Relaxed structures from a DFT study of interstitial O in amorphous Ga-Zn oxide (Ga:Zn = 1:5)

They can include metastable forms and reference structures, such as a clean host or a free molecule. Learned potentials proposed many of the starting structures, and made any amorphous part.

A periodic cell (Ga12O79Zn60, charge -2), relaxed in r2SCAN:
151
Lattice="12.4633 0 0 0 12.4633 0 0 0 12.4633" pbc="T T T"
O 7.301 3.246 0.135
O 2.29 4.514 0.098
O 7.27 7.096 0.414
O 6.37 0.042 0.584
O 0.334 9.192 0.781
O 5.119 9.618 0.835
Zn 0.527 4.962 0.922
O 2.981 11.955 0.853
O 3.229 7.066 0.958
Zn 11.988 7.406 0.956
Zn 7.18 9.044 1.009
Zn 10.864 9.898 0.975
O 4.619 2.599 1.155
Zn 2.734 2.922 1.217
O 11.905 3.422 1.218
O 10.104 7.909 1.194
Zn 7.439 1.539 1.26
Zn 9.965 3.78 1.443
Zn 4.837 11.613 1.396
Zn 10.325 0.386 1.538
Zn 6.242 5.947 1.605
Ga 4.262 8.345 1.829
O 12.21 0.634 2.028
O 9.281 1.963 2.049
Zn 1.696 0.247 2.06
Zn 1.472 9.559 2.192
O 0.445 6.359 2.375
O 10.483 11.054 2.508
Zn 2.373 6.416 2.62
O 1.971 2.072 2.786
Zn 0.014 2.434 2.819
O 5.557 7.498 2.817
O 7.825 9.336 2.84
Zn 5.405 3.027 2.898
O 10.042 5.08 2.876
Zn 9.618 6.979 2.931
O 2.863 8.563 3.017
O 6.892 1.665 3.139
O 6.159 4.776 3.086
O 1.346 11.109 3.26
O 4.706 11.434 3.359
Zn 9.535 9.774 3.65
Zn 12.021 11.84 3.575
O 3.076 5.073 3.762
Ga 6.957 8.107 3.88
Zn 5.587 0.586 3.995
Zn 8.652 1.958 3.965
O 10.765 8.142 4.126
O 8.087 6.733 4.163
Zn 12.223 6.829 4.194
O 11.371 2.744 4.319
Zn 2.929 11.251 4.322
Ga 10.484 4.345 4.508
Zn 4.808 5.421 4.477
Zn 2.724 2.052 4.578
O 4.638 2.254 4.554
Zn 7.483 4.965 4.611
Zn 3.154 8.036 4.92
Zn 5.47 10.5 5.015
O 8.825 3.659 5.091
O 1.505 6.982 5.096
Zn 1.843 5.002 5.308
O 11.978 0 5.402
O 11.461 5.51 5.541
O 6.683 9.043 5.522
O 3.657 9.837 5.474
O 2.591 0.265 5.56
O 4.649 7.017 5.623
O 9.594 10.225 5.583
O 8.885 0.903 5.692
O 1.58 3.158 5.69
Zn 10.192 12.013 5.744
O 5.817 12.264 5.781
O 5.979 4.449 5.856
Zn 12.169 2.232 5.994
Zn 10.557 8.395 6.06
Zn 5.554 2.63 6.312
Ga 5.816 7.863 6.743
Zn 0.988 12.26 6.691
Zn 4.134 0.248 6.754
Zn 7.403 0.196 6.828
Zn 9.015 2.646 6.843
Zn 8.276 9.624 6.915
Zn 1.113 7.188 6.989
O 12.022 8.282 7.295
Zn 3.232 9.84 7.336
O 10.83 3.157 7.364
O 4.109 2.053 7.535
O 7.184 2.079 7.518
Zn 2.18 2.564 7.467
Zn 11.696 4.97 7.465
Zn 5.699 5.247 7.53
O 1.343 5.292 7.471
O 6.964 6.682 7.526
O 0.595 1.481 7.642
O 9.313 8.179 7.662
O 1.554 10.937 7.93
O 7.379 11.005 7.879
O 2.41 8.211 8.017
O 4.266 11.381 8.133
O 5.193 8.856 8.162
Zn 0.731 9.346 8.51
O 4.275 5.763 8.561
Ga 5.807 10.554 8.706
Ga 2.609 5.133 8.805
Zn 11.69 2.125 8.886
Zn 8.199 6.954 8.937
Zn 10.822 7.806 8.952
O 11.438 5.886 9.179
Zn 3.821 7.666 9.235
O 2.48 3.367 9.33
O 10.659 0.535 9.391
Zn 4.013 2.046 9.51
Zn 7 2.04 9.458
Zn 2.725 11.342 9.506
O 8.806 2.836 10.038
O 12.394 8.612 10.081
O 7.48 5.471 10.195
O 3.338 0.495 10.348
O 7.732 0.388 10.449
O 5.509 2.78 10.435
O 2.294 6.117 10.374
Zn 0.504 6.815 10.38
O 9.278 7.69 10.431
O 5.753 10.626 10.528
Ga 9.398 1.156 10.572
O 12.087 3.147 10.566
O 2.755 9.717 10.617
Zn 11.125 4.838 10.824
Zn 11.526 11.973 10.787
Zn 1.543 3.427 11.013
O 4.615 7.466 11.005
Zn 9.318 9.446 11.082
O 0.894 11.699 11.136
Ga 8.21 4.118 11.21
Zn 6.244 6.495 11.217
Zn 4.447 9.432 11.432
Zn 0.938 9.733 11.42
O 10.787 10.439 11.619
Ga 6.952 11.599 11.561
Ga 2.286 0.255 11.792
Ga 3.445 6.025 11.923
O 12.184 6.097 12.001
O 10.454 0.914 12.093
Ga 5.487 3.332 12.187
O 9.625 4.857 12.163
O 7.981 10.208 12.184
O 1.57 1.883 12.306
Zn 12.035 2.042 12.303
O 5.119 5.168 12.336
Zn 9.167 6.833 12.26

A periodic cell (Ga12O79Zn60, charge -2), relaxed in HSE06:
151
Lattice="12.4633 0 0 0 12.4633 0 0 0 12.4633" pbc="T T T"
O 7.296 3.251 0.127
O 2.287 4.51 0.096
O 7.269 7.088 0.419
O 6.367 0.038 0.58
O 0.337 9.183 0.787
O 5.099 9.615 0.831
O 2.98 11.982 0.843
Zn 0.524 4.959 0.916
O 3.242 7.049 0.958
Zn 11.991 7.398 0.957
Zn 7.168 9.04 1.017
Zn 10.865 9.88 0.978
O 4.626 2.612 1.15
Zn 2.738 2.906 1.201
O 11.899 3.421 1.215
O 10.109 7.897 1.199
Zn 7.43 1.54 1.26
Zn 9.963 3.78 1.447
Zn 4.828 11.61 1.391
Zn 10.334 0.386 1.537
Zn 6.23 5.948 1.613
Ga 4.26 8.336 1.821
O 12.209 0.632 2.039
O 9.276 1.953 2.048
Zn 1.691 0.253 2.054
Zn 1.472 9.554 2.2
O 0.449 6.351 2.374
O 10.489 11.048 2.509
Zn 2.374 6.412 2.621
O 1.972 2.076 2.782
Zn 0.013 2.432 2.812
O 5.57 7.516 2.8
O 7.832 9.329 2.843
Zn 5.41 3.029 2.898
O 10.038 5.076 2.883
Zn 9.619 6.977 2.946
O 2.864 8.546 3.005
O 6.888 1.665 3.137
O 6.152 4.78 3.1
O 1.359 11.11 3.25
O 4.71 11.442 3.357
Zn 12.031 11.826 3.573
Zn 9.537 9.78 3.656
O 3.075 5.086 3.785
Ga 6.959 8.108 3.879
Zn 5.583 0.592 4.003
Zn 8.645 1.954 3.963
O 10.766 8.142 4.133
O 8.079 6.733 4.167
Zn 12.225 6.83 4.196
O 11.385 2.753 4.322
Zn 2.935 11.255 4.321
Ga 10.487 4.341 4.507
Zn 4.808 5.408 4.502
Zn 2.723 2.057 4.576
O 4.639 2.259 4.554
Zn 7.48 4.965 4.621
Zn 3.163 8.034 4.911
Zn 5.467 10.505 5.016
O 8.829 3.657 5.084
O 1.503 6.995 5.098
Zn 1.841 5.01 5.321
O 11.975 12.441 5.4
O 11.463 5.504 5.536
O 6.685 9.046 5.514
O 3.657 9.837 5.468
O 2.592 0.265 5.557
O 4.669 7.03 5.608
O 9.596 10.229 5.589
O 8.885 0.899 5.694
O 1.59 3.161 5.699
Zn 10.195 12.016 5.765
O 5.818 12.267 5.783
O 5.982 4.45 5.88
Zn 12.179 2.252 6
Zn 10.568 8.42 6.069
Zn 5.547 2.632 6.317
Ga 5.827 7.866 6.731
Zn 0.985 12.261 6.687
Zn 4.132 0.243 6.754
Zn 7.399 0.201 6.832
Zn 9.014 2.644 6.831
Zn 8.282 9.631 6.919
Zn 1.121 7.198 6.987
O 12.032 8.292 7.299
Zn 3.227 9.843 7.327
O 10.828 3.161 7.367
O 4.109 2.043 7.537
O 7.185 2.078 7.525
Zn 2.18 2.554 7.471
Zn 11.69 4.976 7.466
O 1.339 5.302 7.473
O 6.976 6.698 7.526
O 0.591 1.479 7.64
Zn 5.743 5.251 7.564
O 9.322 8.192 7.674
O 1.557 10.938 7.927
O 7.376 11.005 7.882
O 2.419 8.213 8.018
O 4.269 11.369 8.125
O 5.21 8.852 8.153
O 4.265 5.755 8.529
Zn 0.746 9.343 8.513
Ga 5.806 10.548 8.7
Ga 2.606 5.135 8.8
Zn 11.68 2.113 8.882
Zn 8.216 6.955 8.938
Zn 10.834 7.817 8.957
O 11.434 5.893 9.179
Zn 3.85 7.646 9.207
O 2.482 3.374 9.323
O 10.648 0.529 9.395
Zn 7.008 2.032 9.468
Zn 4.01 2.051 9.511
Zn 2.732 11.343 9.499
O 8.804 2.83 10.053
O 12.404 8.616 10.084
O 7.471 5.467 10.192
O 3.313 0.505 10.337
O 5.509 2.773 10.436
O 2.293 6.102 10.372
Zn 0.504 6.814 10.381
O 9.276 7.694 10.437
O 7.737 0.383 10.46
O 5.746 10.635 10.516
Ga 9.398 1.154 10.578
O 12.087 3.149 10.559
O 2.751 9.74 10.63
Zn 11.126 4.839 10.821
Zn 11.507 11.959 10.795
Zn 1.542 3.428 11.005
O 4.611 7.459 10.994
Zn 9.292 9.454 11.078
Ga 8.206 4.121 11.207
Zn 6.243 6.491 11.234
O 0.874 11.706 11.151
Zn 4.447 9.425 11.418
Zn 0.938 9.743 11.428
O 10.761 10.435 11.628
Ga 6.939 11.598 11.559
Ga 2.274 0.255 11.781
Ga 3.442 6.021 11.917
O 12.185 6.094 11.998
O 10.458 0.914 12.09
Ga 5.489 3.335 12.181
O 9.619 4.855 12.155
O 7.946 10.196 12.173
O 1.567 1.883 12.296
Zn 12.033 2.054 12.292
O 5.112 5.164 12.329
Zn 9.166 6.832 12.261
